Relaxed crystal structures

Dy4MgRu (F-43m), relaxed in r2SCAN:
{"group": "F-43m", "cell": {"a": 13.645}, "sites": [["Dy", "16e", 0.0933, 0.0933, 0.0933], ["Dy", "24f", 0.3114, 0, 0], ["Dy", "24g", 0.5629, 0.25, 0.25], ["Mg", "16e", 0.3288, 0.3288, 0.3288], ["Ru", "16e", 0.8886, 0.8886, 0.8886]]}

La4MgRu (F-43m), relaxed in r2SCAN:
{"group": "F-43m", "cell": {"a": 14.323}, "sites": [["La", "16e", 0.0938, 0.0938, 0.0938], ["La", "24f", 0.3096, 0, 0], ["La", "24g", 0.5633, 0.25, 0.25], ["Mg", "16e", 0.3275, 0.3275, 0.3275], ["Ru", "16e", 0.8859, 0.8859, 0.8859]]}

MgRuSn4 (I4/mcm), relaxed in r2SCAN:
{"group": "I4/mcm", "cell": {"a": 6.779, "c": 11.3}, "sites": [["Ru", "4a", 0, 0, 0.25], ["Mg", "4c", 0, 0, 0], ["Sn", "16l", 0.1546, 0.6546, 0.1398]]}

Ca4MgRu (F-43m), relaxed in r2SCAN:
{"group": "F-43m", "cell": {"a": 14.265}, "sites": [["Ca", "16e", 0.09, 0.09, 0.09], ["Ca", "24f", 0.2939, 0, 0], ["Ca", "24g", 0.563, 0.25, 0.25], ["Mg", "16e", 0.3276, 0.3276, 0.3276], ["Ru", "16e", 0.8854, 0.8854, 0.8854]]}

Ca4RuSi (P4/nmm), relaxed in r2SCAN:
{"group": "P4/nmm", "origin": 2, "cell": {"a": 4.237, "c": 21.318}, "sites": [["Ru", "2a", 0.75, 0.25, 0], ["Si", "2c", 0.25, 0.25, 0.0514], ["Ca", "2c", 0.25, 0.25, 0.8985], ["Ca", "2c", 0.25, 0.25, 0.2149], ["Ca", "2c", 0.25, 0.25, 0.6713], ["Ca", "2c", 0.25, 0.25, 0.4429]]}

Sr4RuSi (P4/nmm), relaxed in PBEsol:
{"group": "P4/nmm", "origin": 2, "cell": {"a": 4.254, "c": 25.094}, "sites": [["Ru", "2a", 0.75, 0.25, 0], ["Si", "2c", 0.25, 0.25, 0.0421], ["Sr", "2c", 0.25, 0.25, 0.9061], ["Sr", "2c", 0.25, 0.25, 0.2114], ["Sr", "2c", 0.25, 0.25, 0.673], ["Sr", "2c", 0.25, 0.25, 0.4423]]}

Ca4RuSi (P4/nmm), relaxed in PBEsol:
{"group": "P4/nmm", "origin": 2, "cell": {"a": 4.212, "c": 20.607}, "sites": [["Ru", "2a", 0.75, 0.25, 0], ["Si", "2c", 0.25, 0.25, 0.0537], ["Ca", "2c", 0.25, 0.25, 0.8959], ["Ca", "2c", 0.25, 0.25, 0.2172], ["Ca", "2c", 0.25, 0.25, 0.669], ["Ca", "2c", 0.25, 0.25, 0.4438]]}

Na4RuGe (P4/nmm), relaxed in r2SCAN:
{"group": "P4/nmm", "origin": 2, "cell": {"a": 4.274, "c": 19.392}, "sites": [["Ru", "2a", 0.75, 0.25, 0], ["Ge", "2c", 0.25, 0.25, 0.0586], ["Na", "2c", 0.25, 0.25, 0.8864], ["Na", "2c", 0.25, 0.25, 0.2237], ["Na", "2c", 0.25, 0.25, 0.663], ["Na", "2c", 0.25, 0.25, 0.4456]]}

Na4RuSi (P4/nmm), relaxed in r2SCAN:
{"group": "P4/nmm", "origin": 2, "cell": {"a": 4.23, "c": 19.38}, "sites": [["Ru", "2a", 0.75, 0.25, 0], ["Si", "2c", 0.25, 0.25, 0.0516], ["Na", "2c", 0.25, 0.25, 0.8859], ["Na", "2c", 0.25, 0.25, 0.2205], ["Na", "2c", 0.25, 0.25, 0.6657], ["Na", "2c", 0.25, 0.25, 0.445]]}

Ba4RuSi (P4/nmm), relaxed in r2SCAN:
{"group": "P4/nmm", "origin": 2, "cell": {"a": 4.279, "c": 31.711}, "sites": [["Ru", "2a", 0.75, 0.25, 0], ["Si", "2c", 0.25, 0.25, 0.0315], ["Ba", "2c", 0.25, 0.25, 0.9144], ["Ba", "2c", 0.25, 0.25, 0.2098], ["Ba", "2c", 0.25, 0.25, 0.6745], ["Ba", "2c", 0.25, 0.25, 0.4419]]}

K4RuGe (P4/nmm), relaxed in r2SCAN:
{"group": "P4/nmm", "origin": 2, "cell": {"a": 4.415, "c": 31.969}, "sites": [["Ru", "2a", 0.75, 0.25, 0], ["Ge", "2c", 0.25, 0.25, 0.0302], ["K", "2c", 0.25, 0.25, 0.9155], ["K", "2c", 0.25, 0.25, 0.2102], ["K", "2c", 0.25, 0.25, 0.6745], ["K", "2c", 0.25, 0.25, 0.4418]]}

Li4RuSi (P4/nmm), relaxed in r2SCAN:
{"group": "P4/nmm", "origin": 2, "cell": {"a": 4.246, "c": 10.338}, "sites": [["Ru", "2a", 0.75, 0.25, 0], ["Si", "2c", 0.25, 0.25, 0.109], ["Li", "2c", 0.25, 0.25, 0.8579], ["Li", "4f", 0.75, 0.25, 0.2836], ["Li", "2c", 0.25, 0.25, 0.4868]]}

Ca4RuSi (P4/nmm), relaxed in r2SCAN:
{"group": "P4/nmm", "origin": 2, "cell": {"a": 4.241, "c": 42.445}, "sites": [["Ru", "4f", 0.75, 0.25, 0.078], ["Si", "2c", 0.25, 0.25, 0.104], ["Si", "2c", 0.25, 0.25, 0.9481], ["Ca", "2c", 0.25, 0.25, 0.0279], ["Ca", "2c", 0.25, 0.25, 0.8712], ["Ca", "2c", 0.25, 0.25, 0.1859], ["Ca", "2c", 0.25, 0.25, 0.7568], ["Ca", "2c", 0.25, 0.25, 0.3006], ["Ca", "2c", 0.25, 0.25, 0.6422], ["Ca", "2c", 0.25, 0.25, 0.4147], ["Ca", "2c", 0.25, 0.25, 0.5284]]}

Ca4RuSi (Cm), relaxed in r2SCAN:
{"group": "Cm", "cell": {"a": 15.637, "b": 4.011, "c": 6.013, "beta": 102.94}, "sites": [["Ru", "2a", 0.0135, 0, 0.096], ["Si", "2a", 0.4905, 0, 0.8905], ["Ca", "2a", 0.4144, 0, 0.3237], ["Ca", "2a", 0.6672, 0, 0.2057], ["Ca", "2a", 0.8384, 0, 0.7976], ["Ca", "2a", 0.0927, 0, 0.6632]]}
